Relaxed point defects in Si3N4 (P63/m)

Each is one defect in a periodic cell, named by the atoms that it adds and removes. Nearby atoms may have rearranged, and its site needn't be the most stable one. Unless it was free, the lattice is the bulk crystal's, which may come from another functional.

Ge in place of one Si atom (GeN48Si35, charge +2), loosely relaxed in r2SCAN:
84
Lattice="3.8028 -6.5866 5.8114 -7.6056 0 5.8114 -3.8028 -6.5866 -5.8114" pbc="T T T"
N -2.782 -8.77 -2.178
N -2.416 -4.536 -2.182
N -6.268 -6.427 -2.144
N -1.16 -11.079 -0.869
Si -3.63 -9.305 -0.77
N -1.506 -6.733 -0.756
N -5.17 -8.547 -0.713
N -9.045 -6.73 -0.701
Si -6.221 -5.446 -0.718
Si -1.583 -4.971 -0.742
N -4.81 -4.431 -0.715
N -1.356 -1.973 -0.73
Ge -0.562 -10.586 0.723
N -2.772 -8.803 0.718
Si -6.027 -8.107 0.733
Si -8.993 -7.707 0.734
Si -1.973 -7.326 0.722
N -6.205 -6.384 0.735
N -2.452 -4.67 0.735
Si -4.035 -3.915 0.739
N -3.777 -2.21 0.709
Si -2.194 -1.532 0.722
N -7.625 -8.773 0.75
Si -2.544 -12.101 2.219
N -3.859 -10.999 2.163
Si -3.619 -9.309 2.214
N -5.164 -8.541 2.177
N -9.054 -6.739 2.18
N -1.49 -6.743 2.197
Si 1.352 -5.466 2.165
Si -6.223 -5.436 2.183
Si -9.155 -5.004 2.22
Si -1.594 -4.984 2.218
N -7.574 -4.364 2.198
N -4.824 -4.421 2.187
N 0.003 -4.383 2.178
Si -7.284 -2.663 2.207
Si 0.22 -2.665 2.173
N -1.376 -1.984 2.185
N -1.134 -11.107 2.314
N 0.023 -8.787 3.523
N -6.253 -11.163 3.621
Si -7.85 -10.491 3.599
Si -0.228 -10.493 3.649
N -2.708 -8.819 3.589
Si -5.987 -8.088 3.641
Si 1.631 -8.118 3.611
Si -1.354 -7.755 3.616
Si -9.003 -7.731 3.623
N -6.253 -6.382 3.627
N 1.298 -6.423 3.601
N -2.454 -4.588 3.648
Si -4.052 -3.908 3.647
Si -2.22 -1.548 3.643
N -7.609 -8.764 3.71
N -6.511 -2.201 3.674
N -3.81 -2.199 3.657
Si -5.164 -1.128 3.659
Si -5.361 -11.592 5.031
N -4.986 -8.414 5.018
Si 1.248 -5.507 5.045
N -3.771 -10.958 5.061
Si -3.49 -9.256 5.066
N -1.404 -6.807 5.071
Si -6.246 -5.463 5.086
Si -1.654 -5.086 5.094
N -7.595 -4.38 5.11
N -4.848 -4.442 5.092
N -0.065 -4.41 5.093
Si -7.362 -2.662 5.096
N -6.157 -10.996 6.531
N -6.752 -9.552 6.528
N -2.703 -8.802 6.537
Si -5.734 -8.122 6.534
Si -1.345 -7.743 6.539
N -6.275 -6.475 6.53
N 1.365 -6.397 6.535
N -2.479 -4.632 6.534
Si -4.052 -3.91 6.529
N -6.577 -2.156 6.55
N -4.978 -8.412 8.043
N -1.403 -6.792 7.997
Si -1.65 -5.076 7.975
N -4.851 -4.434 7.969

Ge in place of one Si atom (GeN48Si35, charge -2), loosely relaxed in r2SCAN:
84
Lattice="3.8028 -6.5866 5.8114 -7.6056 0 5.8114 -3.8028 -6.5866 -5.8114" pbc="T T T"
N -2.795 -8.747 -2.179
N -6.298 -6.406 -2.153
N -2.379 -4.573 -2.204
N -1.059 -11.16 -0.776
Si -3.598 -9.238 -0.716
N -5.194 -8.542 -0.731
N -8.985 -6.775 -0.727
N -1.46 -6.766 -0.737
Si -6.186 -5.428 -0.731
Si -1.591 -5.055 -0.739
N -4.767 -4.448 -0.743
N -1.381 -1.939 -0.729
Ge -0.13 -12.108 0.725
N -7.609 -8.766 0.722
N -2.821 -8.717 0.723
N 0.005 -8.665 0.736
Si -6.02 -8.093 0.731
Si -1.339 -7.761 0.726
Si -8.989 -7.717 0.734
N -6.181 -6.369 0.733
N -2.402 -4.575 0.721
Si -3.995 -3.911 0.703
N -3.813 -2.194 0.723
Si -2.231 -1.496 0.718
Si -2.502 -12.012 2.21
Si -5.426 -11.632 2.194
N -1.045 -11.167 2.234
N -3.847 -10.946 2.184
Si -3.599 -9.235 2.168
N -5.195 -8.545 2.185
N -8.978 -6.779 2.196
N -1.473 -6.767 2.185
Si -6.186 -5.426 2.188
Si 1.39 -5.426 2.172
Si -1.592 -5.06 2.176
Si -9.107 -5.028 2.176
N -7.527 -4.359 2.213
N -4.784 -4.42 2.167
N -0.001 -4.377 2.179
Si 0.208 -2.664 2.178
Si -7.387 -2.639 2.184
N -1.38 -1.944 2.172
Si -0.205 -10.533 3.551
N -7.617 -8.79 3.643
N -0.022 -8.806 3.641
N -2.785 -8.748 3.62
Si 1.561 -8.12 3.606
Si -8.983 -7.735 3.65
Si -1.378 -7.736 3.611
N -6.182 -6.376 3.638
N 1.286 -6.41 3.598
N -2.431 -4.588 3.631
Si -4.012 -3.899 3.625
N -3.815 -2.192 3.609
N -6.583 -2.147 3.646
Si -2.23 -1.517 3.631
Si -5.181 -1.133 3.637
N -6.21 -11.183 3.663
Si -7.827 -10.518 3.72
Si -6.027 -8.114 3.656
Si 1.294 -5.434 5.045
Si -5.308 -11.611 5.097
N -3.727 -10.947 5.062
Si -3.583 -9.229 5.08
N -5.156 -8.535 5.084
N -1.435 -6.78 5.077
Si -6.211 -5.418 5.092
Si -1.621 -5.055 5.086
N -7.6 -4.376 5.086
N -4.819 -4.378 5.075
N -0.049 -4.361 5.075
Si -7.4 -2.658 5.09
N -6.042 -11.149 6.543
N -2.772 -8.745 6.538
Si -6.075 -8.119 6.538
Si -1.377 -7.723 6.534
N 1.227 -6.377 6.537
N -6.108 -6.334 6.531
N -2.454 -4.611 6.543
N -6.563 -2.197 6.541
Si -4.034 -3.895 6.557
N -5.153 -8.525 7.995
N -1.43 -6.774 7.992
N -4.813 -4.397 8.02

Ge in place of one Si atom (GeN48Si35, charge -1, atomic moments summing to 0.7 μB), loosely relaxed in r2SCAN:
84
Lattice="3.8028 -6.5866 5.8114 -7.6056 0 5.8114 -3.8028 -6.5866 -5.8114" pbc="T T T"
N -2.791 -8.741 -2.181
N -2.401 -4.593 -2.163
N -6.26 -6.421 -2.141
Si -4.012 -3.932 -2.082
N -1.132 -11.015 -0.999
Si -3.578 -9.277 -0.728
N -5.168 -8.565 -0.722
N -9.006 -6.792 -0.737
N -1.422 -6.777 -0.727
Si -6.209 -5.437 -0.714
Si -1.576 -5.054 -0.718
N -1.37 -1.956 -0.731
N -4.791 -4.448 -0.631
Ge -0.333 -10.57 0.728
N -7.6 -8.776 0.702
N -2.77 -8.771 0.726
N 0.012 -8.695 0.731
Si -6.005 -8.107 0.727
Si -8.978 -7.725 0.724
Si -1.377 -7.723 0.729
N -6.201 -6.388 0.743
N -2.393 -4.594 0.745
N -3.791 -2.192 0.742
Si -2.202 -1.495 0.726
Si -3.985 -3.913 0.771
Si -2.454 -12.032 2.228
Si -5.408 -11.657 2.167
N -3.829 -10.986 2.166
Si -3.582 -9.277 2.179
N -5.169 -8.559 2.176
N -9 -6.79 2.187
N -1.429 -6.783 2.189
Si -6.212 -5.436 2.187
Si 1.4 -5.426 2.164
Si -9.177 -5.059 2.181
Si -1.568 -5.062 2.191
N -7.577 -4.388 2.207
N -4.805 -4.425 2.196
N 0.019 -4.38 2.184
Si -7.389 -2.674 2.182
Si 0.217 -2.661 2.179
N -1.371 -1.962 2.18
N -1.128 -11.032 2.454
Si -7.817 -10.498 3.539
N -6.223 -11.196 3.617
N -7.599 -8.778 3.605
N -2.793 -8.747 3.632
Si -6.007 -8.111 3.631
Si 1.58 -8.124 3.619
Si -1.378 -7.75 3.63
Si -8.982 -7.739 3.636
N -6.189 -6.385 3.636
N 1.345 -6.416 3.586
N -2.418 -4.609 3.633
Si -4.002 -3.916 3.626
N -6.579 -2.169 3.633
N -3.801 -2.209 3.62
Si -2.212 -1.534 3.642
Si -5.173 -1.155 3.63
N -0.005 -8.8 3.666
Si 1.354 -5.444 5.031
Si -5.374 -11.647 5.08
N -3.774 -10.974 5.062
Si -3.588 -9.26 5.081
N -5.169 -8.555 5.083
N -1.41 -6.799 5.086
Si -6.213 -5.425 5.08
Si -1.596 -5.075 5.083
N -7.589 -4.38 5.095
N -4.818 -4.403 5.055
N -0.023 -4.399 5.081
Si -7.39 -2.661 5.085
N -6.128 -11.203 6.537
N -2.778 -8.767 6.538
Si -6.011 -8.093 6.533
Si -1.376 -7.748 6.537
N -6.161 -6.363 6.522
N 1.413 -6.359 6.534
N -2.437 -4.626 6.522
Si -4.006 -3.905 6.489
N -6.583 -2.158 6.537
N -4.811 -4.409 7.905
N -5.167 -8.557 7.986
N -1.409 -6.796 7.984

Ge in place of one Si atom (GeN48Si35, charge +1, atomic moments summing to 0.6 μB), loosely relaxed in r2SCAN:
84
Lattice="3.8028 -6.5866 5.8114 -7.6056 0 5.8114 -3.8028 -6.5866 -5.8114" pbc="T T T"
N -2.812 -8.761 -2.178
N -6.211 -6.406 -2.178
N -2.418 -4.562 -2.184
N -1.169 -10.967 -0.795
Si -3.681 -9.301 -0.78
N -5.224 -8.568 -0.731
N -1.501 -6.761 -0.743
N -9.032 -6.749 -0.704
Si -6.192 -5.441 -0.738
Si -1.606 -5.012 -0.725
N -4.794 -4.415 -0.733
N -1.355 -1.976 -0.724
Ge -0.814 -9.988 0.725
N -7.641 -8.782 0.75
N -2.915 -8.772 0.717
Si -6.048 -8.111 0.726
Si -9.008 -7.72 0.734
Si -1.641 -7.597 0.72
N -6.193 -6.385 0.722
N -2.431 -4.599 0.733
Si -4.017 -3.905 0.726
N -3.788 -2.196 0.704
Si -2.201 -1.522 0.72
Si -2.488 -12.05 2.191
N -3.866 -11.004 2.167
N -1.146 -10.981 2.243
Si -3.667 -9.305 2.22
N -5.218 -8.565 2.183
N -9.044 -6.756 2.179
N -1.479 -6.765 2.182
Si 1.356 -5.472 2.178
Si -6.206 -5.442 2.179
Si -9.154 -5.021 2.213
Si -1.609 -5.02 2.191
N -7.558 -4.385 2.224
N -4.813 -4.421 2.177
N -0.004 -4.402 2.177
Si -7.285 -2.685 2.214
Si 0.205 -2.681 2.172
N -1.384 -1.992 2.176
N 0.033 -8.768 3.519
N -6.258 -11.181 3.634
Si -7.856 -10.5 3.645
Si -0.219 -10.488 3.605
N -2.729 -8.801 3.581
Si -6.004 -8.096 3.649
Si 1.644 -8.099 3.626
Si -9.021 -7.731 3.624
Si -1.364 -7.747 3.614
N -6.234 -6.389 3.626
N 1.358 -6.398 3.634
N -2.456 -4.611 3.639
Si -4.046 -3.916 3.644
N -3.817 -2.199 3.642
Si -2.231 -1.535 3.619
N -7.622 -8.765 3.73
N -6.514 -2.22 3.683
Si -5.176 -1.14 3.661
Si -5.358 -11.608 5.047
N -3.754 -10.975 5.032
N -4.984 -8.422 5.013
Si -3.492 -9.272 5.06
N -1.426 -6.814 5.074
Si -6.25 -5.479 5.092
Si 1.302 -5.459 5.074
Si -1.652 -5.095 5.089
N -7.606 -4.407 5.116
N -4.85 -4.45 5.097
N -0.07 -4.413 5.086
Si -7.375 -2.689 5.1
N -6.051 -11.007 6.537
N -6.645 -9.698 6.536
N -2.71 -8.819 6.538
Si -5.731 -8.182 6.542
Si -1.359 -7.746 6.54
N -6.274 -6.51 6.541
N 1.366 -6.392 6.536
N -2.48 -4.641 6.535
Si -4.052 -3.919 6.541
N -6.587 -2.174 6.551
N -1.433 -6.804 8.001
Si -1.653 -5.086 7.984
N -4.848 -4.437 7.985
N -4.966 -8.411 8.059

Ge in place of one Si atom (GeN96Si71), relaxed in r2SCAN:
168
Lattice="0 13.1733 0 11.4084 6.5866 0 -3.8028 6.5866 -11.6229" pbc="T T T"
N -2.36 8.53 -10.897
N 1.017 10.993 -10.898
N 3.801 10.981 -10.895
Si -2.193 11.69 -10.897
Si 5.392 11.66 -10.896
Si 2.416 12.016 -10.898
N -2.373 13.408 -10.898
N 5.205 13.386 -10.897
N 1.359 15.137 -10.898
Si -0.217 15.854 -10.9
Ge 7.369 15.854 -10.897
N -2.79 17.595 -10.897
N 0 17.568 -10.897
N 4.831 17.572 -10.896
N 7.612 17.665 -10.895
Si 1.591 18.243 -10.895
Si -1.381 18.608 -10.897
Si 6.204 18.64 -10.895
N 1.414 19.967 -10.894
N 5.181 21.743 -10.894
Si 3.595 22.438 -10.892
N -1.4 6.374 -9.436
Si -1.571 8.097 -9.431
N 0.013 8.781 -9.43
N 2.791 8.76 -9.441
Si 0.21 10.498 -9.443
N -1.372 11.21 -9.446
N 6.227 11.212 -9.441
N 2.386 12.965 -9.445
Si -2.421 14.342 -9.443
Si 5.148 14.312 -9.425
Si 2.195 14.688 -9.447
N 6.539 15.319 -9.352
N -1.022 15.362 -9.444
N 3.782 15.366 -9.445
Si 4.01 17.08 -9.442
N 2.428 17.791 -9.443
N 6.171 19.569 -9.435
Si 1.39 20.914 -9.44
Si 6.011 21.293 -9.438
N 7.603 21.965 -9.442
Si 7.813 23.681 -9.442
Si -1.38 5.428 -7.985
N -2.425 8.555 -7.986
Si 3.591 9.26 -7.987
N 1.015 10.997 -7.99
N 3.796 10.974 -7.99
Si 5.386 11.648 -7.985
Si -2.215 11.654 -7.996
Si 2.417 12.016 -7.991
N -2.399 13.38 -7.998
N 5.18 13.366 -7.974
N 1.368 15.139 -7.992
Si -0.211 15.85 -7.993
Si 7.393 15.841 -7.955
N 0.002 17.564 -7.986
N 4.815 17.584 -7.99
N 7.6 17.56 -7.991
Si 1.593 18.241 -7.989
Si 6.217 18.604 -7.991
N 1.415 19.965 -7.988
N 5.178 21.74 -7.984
N 8.622 24.174 -7.988
N -1.41 6.378 -6.533
Si 1.381 7.74 -6.535
Si -1.591 8.103 -6.533
N -0.001 8.78 -6.534
N 2.783 8.759 -6.536
Si 0.206 10.497 -6.539
Si 7.812 10.498 -6.537
N -1.379 11.202 -6.542
N 6.227 11.202 -6.535
N 2.388 12.965 -6.539
Si 5.179 14.323 -6.528
Si 2.21 14.689 -6.542
N -1.022 15.347 -6.547
N 6.586 15.337 -6.512
N 3.801 15.368 -6.539
Si 4.01 17.084 -6.536
N 2.425 17.788 -6.535
N 6.192 19.552 -6.537
Si 8.984 20.914 -6.544
Si 6.012 21.278 -6.535
N 7.603 21.955 -6.538
N -0.002 4.388 -5.085
Si 1.589 5.066 -5.084
Si -1.384 5.428 -5.081
N 1.408 6.79 -5.083
N 5.175 8.554 -5.083
Si 3.591 9.259 -5.085
N 1.014 10.997 -5.086
N 3.799 10.975 -5.086
N 8.621 10.996 -5.084
Si 5.391 11.651 -5.082
Si 2.418 12.016 -5.087
N 5.207 13.375 -5.076
N 1.375 15.142 -5.091
N 8.981 15.141 -5.08
Si -0.211 15.844 -5.099
Si 7.396 15.843 -5.069
N 4.818 17.583 -5.084
N 7.602 17.56 -5.082
Si 9.194 18.238 -5.089
Si 6.22 18.602 -5.085
N 9.01 19.961 -5.095
N -1.021 15.339 -3.657
N 2.424 4.617 -3.63
N 6.19 6.378 -3.634
Si 1.38 7.741 -3.632
Si 6.011 8.103 -3.632
N -0.001 8.781 -3.631
N 2.781 8.762 -3.634
N 7.602 8.781 -3.634
Si 0.207 10.498 -3.634
Si 7.812 10.498 -3.632
N 6.228 11.201 -3.631
N 2.392 12.966 -3.636
N 9.996 12.966 -3.63
Si 5.183 14.327 -3.627
Si 2.211 14.69 -3.638
Si 9.817 14.692 -3.629
N 6.586 15.344 -3.622
N 3.801 15.367 -3.635
Si 4.009 17.084 -3.632
N 10.03 17.789 -3.636
Si 8.981 20.91 -3.644
Si -0.213 2.668 -2.214
N -0.005 4.388 -2.178
Si 1.588 5.068 -2.177
Si 6.22 5.43 -2.182
N 1.404 6.794 -2.177
N 5.17 8.552 -2.182
Si 3.591 9.264 -2.185
N 1.016 11.001 -2.182
N 3.805 10.977 -2.185
N 8.617 10.998 -2.179
Si 5.396 11.654 -2.177
Si 2.423 12.015 -2.184
Si 10.019 12.018 -2.176
N 5.217 13.377 -2.175
N 1.377 15.143 -2.184
N 8.982 15.153 -2.181
Si 7.394 15.846 -2.174
N 4.819 17.584 -2.182
N 7.599 17.56 -2.177
Si 9.189 18.235 -2.185
N 8.983 19.953 -2.197
N 10.341 8.735 -0.817
Si 4.013 3.911 -0.729
N 2.431 4.624 -0.725
N 6.189 6.378 -0.727
Si 8.95 7.726 -0.746
Si 1.382 7.756 -0.731
Si 5.997 8.102 -0.727
N -0.002 8.791 -0.728
N 2.781 8.776 -0.733
N 7.584 8.78 -0.727
Si 0.207 10.508 -0.728
Si 7.813 10.494 -0.727
N 6.23 11.204 -0.723
N 2.403 12.961 -0.734
N 9.974 12.983 -0.733
Si 5.193 14.328 -0.725
Si 2.231 14.684 -0.739
Si 9.814 14.706 -0.727
N 6.594 15.347 -0.72
N 3.816 15.368 -0.739
N 10.03 17.799 -0.729

Ge in place of one Si atom (GeN48Si35, charge -1, atomic moments summing to 0.6 μB), loosely relaxed in HSE06:
84
Lattice="3.8028 -6.5866 5.8114 -7.6056 0 5.8114 -3.8028 -6.5866 -5.8114" pbc="T T T"
N -2.79 -8.737 -2.182
N -2.402 -4.596 -2.164
N -6.258 -6.424 -2.14
Si -4.011 -3.932 -2.079
N -1.13 -11.019 -1.007
Si -3.577 -9.276 -0.729
N -5.167 -8.563 -0.719
N -9.01 -6.789 -0.737
N -1.419 -6.778 -0.726
Si -6.209 -5.434 -0.716
Si -1.574 -5.055 -0.721
N -1.367 -1.956 -0.729
N -4.79 -4.444 -0.627
Ge -0.348 -10.57 0.727
N -7.599 -8.776 0.701
N -2.774 -8.766 0.725
N 0.007 -8.704 0.731
Si -6.006 -8.106 0.729
Si -8.977 -7.724 0.724
Si -1.376 -7.724 0.73
N -6.2 -6.385 0.74
N -2.393 -4.598 0.743
N -3.788 -2.192 0.744
Si -2.201 -1.495 0.727
Si -3.984 -3.912 0.775
Si -2.453 -12.031 2.23
Si -5.404 -11.656 2.167
N -3.827 -10.983 2.164
Si -3.58 -9.275 2.18
N -5.167 -8.557 2.178
N -9.005 -6.787 2.186
N -1.426 -6.781 2.189
Si -6.214 -5.436 2.187
Si 1.401 -5.427 2.165
Si -9.181 -5.056 2.177
Si -1.567 -5.06 2.19
N -7.579 -4.389 2.205
N -4.806 -4.427 2.197
N 0.021 -4.38 2.183
Si -7.389 -2.675 2.18
Si 0.219 -2.662 2.179
N -1.368 -1.959 2.182
N -1.124 -11.036 2.461
Si -7.816 -10.497 3.536
N -6.222 -11.196 3.613
N -7.599 -8.777 3.6
N -2.793 -8.743 3.634
Si -6.009 -8.112 3.631
Si 1.578 -8.127 3.621
Si -8.98 -7.737 3.635
Si -1.375 -7.749 3.631
N -6.188 -6.386 3.636
N 1.348 -6.42 3.586
N -2.418 -4.612 3.632
Si -4.003 -3.918 3.626
N -6.58 -2.167 3.63
N -3.801 -2.211 3.622
Si -2.213 -1.537 3.644
Si -5.171 -1.154 3.63
N -0.006 -8.801 3.671
Si 1.354 -5.443 5.029
Si -5.378 -11.643 5.08
N -3.776 -10.975 5.063
Si -3.588 -9.262 5.082
N -5.17 -8.556 5.083
N -1.412 -6.798 5.086
Si -6.214 -5.43 5.081
Si -1.595 -5.074 5.084
N -7.587 -4.381 5.095
N -4.818 -4.408 5.054
N -0.022 -4.397 5.082
Si -7.388 -2.662 5.084
N -6.146 -11.202 6.534
N -2.777 -8.763 6.538
Si -6.015 -8.101 6.535
Si -1.373 -7.747 6.537
N -6.166 -6.369 6.524
N 1.423 -6.356 6.534
N -2.434 -4.622 6.522
Si -4.006 -3.904 6.486
N -6.583 -2.156 6.536
N -4.807 -4.41 7.9
N -5.168 -8.558 7.987
N -1.41 -6.796 7.985

Ge in place of one Si atom (GeN48Si35, charge -2), loosely relaxed in HSE06:
84
Lattice="3.8028 -6.5866 5.8114 -7.6056 0 5.8114 -3.8028 -6.5866 -5.8114" pbc="T T T"
N -2.796 -8.746 -2.178
N -6.295 -6.407 -2.153
N -2.384 -4.575 -2.207
N -1.056 -11.162 -0.767
Si -3.599 -9.242 -0.718
N -5.195 -8.543 -0.726
N -8.981 -6.775 -0.729
N -1.461 -6.765 -0.731
Si -6.184 -5.427 -0.732
Si -1.589 -5.054 -0.744
N -4.765 -4.445 -0.744
N -1.385 -1.94 -0.734
Ge -0.115 -12.132 0.723
N -7.614 -8.763 0.725
N -2.826 -8.72 0.724
N 0.007 -8.663 0.736
Si -6.022 -8.094 0.735
Si -1.339 -7.768 0.726
Si -8.992 -7.71 0.736
N -6.18 -6.368 0.733
N -2.402 -4.578 0.718
Si -3.994 -3.909 0.702
N -3.809 -2.192 0.722
Si -2.226 -1.492 0.717
Si -2.504 -12.014 2.211
Si -5.43 -11.633 2.192
N -1.044 -11.169 2.223
N -3.851 -10.949 2.185
Si -3.6 -9.237 2.171
N -5.197 -8.544 2.19
N -8.973 -6.781 2.203
N -1.475 -6.766 2.179
Si -6.185 -5.427 2.189
Si 1.391 -5.422 2.172
Si -1.59 -5.058 2.175
Si -9.108 -5.031 2.175
N -7.526 -4.361 2.212
N -4.783 -4.418 2.166
N 0 -4.374 2.179
Si 0.208 -2.66 2.178
Si -7.386 -2.64 2.182
N -1.384 -1.945 2.174
Si -0.21 -10.535 3.545
N -7.616 -8.79 3.648
N -0.024 -8.81 3.638
N -2.784 -8.746 3.62
Si 1.558 -8.122 3.601
Si -1.376 -7.734 3.604
N -6.182 -6.373 3.642
N 1.289 -6.411 3.595
N -2.432 -4.589 3.629
Si -4.012 -3.899 3.625
N -3.814 -2.193 3.61
N -6.582 -2.146 3.642
Si -2.229 -1.518 3.634
Si -5.178 -1.133 3.638
N -6.214 -11.186 3.663
Si -7.831 -10.517 3.725
Si -6.027 -8.112 3.661
Si -8.982 -7.735 3.656
Si 1.295 -5.436 5.041
Si -5.31 -11.613 5.098
N -3.727 -10.948 5.062
Si -3.582 -9.23 5.08
N -5.154 -8.535 5.088
N -1.435 -6.782 5.072
Si -6.212 -5.414 5.096
Si -1.623 -5.057 5.086
N -7.6 -4.371 5.083
N -4.82 -4.375 5.076
N -0.05 -4.365 5.075
Si -7.401 -2.652 5.088
N -6.041 -11.146 6.543
N -2.769 -8.742 6.538
Si -6.076 -8.115 6.539
Si -1.372 -7.719 6.532
N 1.225 -6.373 6.536
N -6.104 -6.331 6.533
N -2.459 -4.611 6.541
N -6.564 -2.194 6.541
Si -4.038 -3.892 6.559
N -5.153 -8.527 7.992
N -1.432 -6.775 7.993
N -4.812 -4.394 8.024

Ge in place of one Si atom (GeN48Si35, charge +2), loosely relaxed in HSE06:
84
Lattice="3.8028 -6.5866 5.8114 -7.6056 0 5.8114 -3.8028 -6.5866 -5.8114" pbc="T T T"
N -2.784 -8.77 -2.177
N -2.42 -4.54 -2.19
N -6.264 -6.426 -2.144
N -1.161 -11.079 -0.868
Si -3.631 -9.303 -0.767
N -1.511 -6.73 -0.757
N -5.173 -8.55 -0.712
N -9.044 -6.734 -0.699
Si -6.22 -5.447 -0.717
Si -1.589 -4.967 -0.743
N -4.812 -4.428 -0.715
N -1.359 -1.974 -0.73
Ge -0.552 -10.601 0.72
N -2.775 -8.795 0.718
Si -6.027 -8.109 0.735
Si -8.991 -7.71 0.735
Si -1.967 -7.33 0.721
N -6.201 -6.385 0.736
N -2.451 -4.664 0.735
Si -4.035 -3.912 0.739
N -3.776 -2.209 0.708
Si -2.193 -1.531 0.724
N -7.623 -8.773 0.752
Si -2.548 -12.101 2.22
N -3.86 -10.994 2.165
Si -3.62 -9.303 2.212
N -5.169 -8.543 2.183
N -9.053 -6.74 2.18
N -1.493 -6.739 2.195
Si 1.357 -5.467 2.161
Si -6.221 -5.437 2.184
Si -9.153 -5.006 2.215
Si -1.594 -4.978 2.217
N -7.572 -4.367 2.198
N -4.824 -4.42 2.187
N 0.006 -4.386 2.176
Si -7.284 -2.666 2.21
Si 0.221 -2.667 2.171
N -1.373 -1.983 2.185
N -1.139 -11.099 2.308
N 0.022 -8.786 3.519
N -6.251 -11.167 3.627
Si -7.847 -10.488 3.6
Si -0.23 -10.49 3.649
N -2.708 -8.812 3.588
Si -5.99 -8.091 3.646
Si 1.632 -8.122 3.609
Si -1.352 -7.751 3.617
Si -9.004 -7.732 3.621
N -6.248 -6.384 3.629
N 1.306 -6.425 3.597
N -2.455 -4.587 3.647
Si -4.053 -3.905 3.647
Si -2.22 -1.549 3.643
N -7.612 -8.763 3.718
N -6.51 -2.197 3.675
N -3.808 -2.198 3.657
Si -5.161 -1.127 3.659
Si -5.356 -11.596 5.036
N -4.989 -8.421 5.023
Si 1.247 -5.509 5.042
N -3.769 -10.957 5.06
Si -3.489 -9.256 5.065
N -1.406 -6.805 5.072
Si -6.242 -5.461 5.087
Si -1.653 -5.083 5.092
N -7.597 -4.385 5.108
N -4.846 -4.438 5.093
N -0.064 -4.407 5.092
Si -7.365 -2.666 5.093
N -6.161 -10.997 6.531
N -6.761 -9.561 6.528
N -2.707 -8.797 6.539
Si -5.747 -8.128 6.534
Si -1.343 -7.742 6.54
N -6.274 -6.476 6.527
N 1.369 -6.394 6.535
N -2.476 -4.63 6.535
Si -4.051 -3.908 6.532
N -6.579 -2.157 6.546
N -4.98 -8.419 8.038
N -1.406 -6.791 7.997
Si -1.649 -5.075 7.978
N -4.849 -4.432 7.973

Ge in place of one Si atom (GeN48Si35, charge +1, atomic moments summing to 0.6 μB), loosely relaxed in HSE06:
84
Lattice="3.8028 -6.5866 5.8114 -7.6056 0 5.8114 -3.8028 -6.5866 -5.8114" pbc="T T T"
N -2.811 -8.762 -2.179
N -6.208 -6.405 -2.177
N -2.421 -4.567 -2.195
N -1.172 -10.964 -0.792
Si -3.676 -9.302 -0.78
N -5.217 -8.564 -0.726
N -9.031 -6.755 -0.704
N -1.504 -6.755 -0.744
Si -6.196 -5.439 -0.736
Si -1.61 -5.005 -0.731
N -4.796 -4.414 -0.737
N -1.356 -1.974 -0.727
Ge -0.808 -10.004 0.724
N -2.899 -8.779 0.718
Si -6.046 -8.11 0.73
Si -9.003 -7.723 0.734
Si -1.654 -7.58 0.72
N -6.187 -6.384 0.722
N -2.435 -4.599 0.729
Si -4.022 -3.903 0.724
N -3.785 -2.194 0.702
Si -2.198 -1.523 0.72
N -7.635 -8.784 0.753
Si -2.492 -12.05 2.193
N -3.867 -11.001 2.166
N -1.149 -10.976 2.239
Si -3.664 -9.304 2.223
N -5.213 -8.562 2.188
N -9.045 -6.762 2.18
N -1.479 -6.757 2.181
Si 1.36 -5.476 2.174
Si -6.208 -5.442 2.18
Si -9.153 -5.024 2.2
Si -1.611 -5.011 2.19
N -7.558 -4.385 2.226
N -4.814 -4.42 2.176
N -0.001 -4.407 2.178
Si -7.283 -2.687 2.217
Si 0.206 -2.686 2.171
N -1.381 -1.987 2.179
N 0.031 -8.767 3.514
N -6.257 -11.184 3.641
Si -7.854 -10.5 3.646
Si -0.22 -10.485 3.604
N -2.726 -8.796 3.58
Si 1.644 -8.105 3.619
Si -9.017 -7.732 3.626
Si -1.361 -7.743 3.614
N -6.229 -6.39 3.627
N 1.359 -6.401 3.631
N -2.459 -4.609 3.638
Si -4.05 -3.914 3.644
N -3.811 -2.2 3.644
Si -2.228 -1.534 3.623
N -7.623 -8.768 3.736
Si -6.005 -8.098 3.655
N -6.512 -2.218 3.685
Si -5.172 -1.141 3.659
N -3.754 -10.972 5.028
N -4.988 -8.43 5.02
Si -5.356 -11.611 5.058
Si -3.49 -9.273 5.058
N -1.424 -6.81 5.075
Si -6.247 -5.479 5.093
Si 1.299 -5.462 5.071
Si -1.654 -5.09 5.089
N -7.607 -4.411 5.115
N -4.849 -4.448 5.098
N -0.07 -4.413 5.088
Si -7.375 -2.691 5.1
N -6.067 -11.008 6.536
N -6.665 -9.703 6.537
N -2.715 -8.811 6.538
Si -5.754 -8.188 6.541
Si -1.356 -7.745 6.54
N -6.276 -6.51 6.538
N 1.371 -6.389 6.537
N -2.479 -4.637 6.538
Si -4.055 -3.92 6.543
N -6.586 -2.175 6.55
N -1.429 -6.802 8
Si -1.653 -5.084 7.988
N -4.846 -4.437 7.991
N -4.969 -8.42 8.05
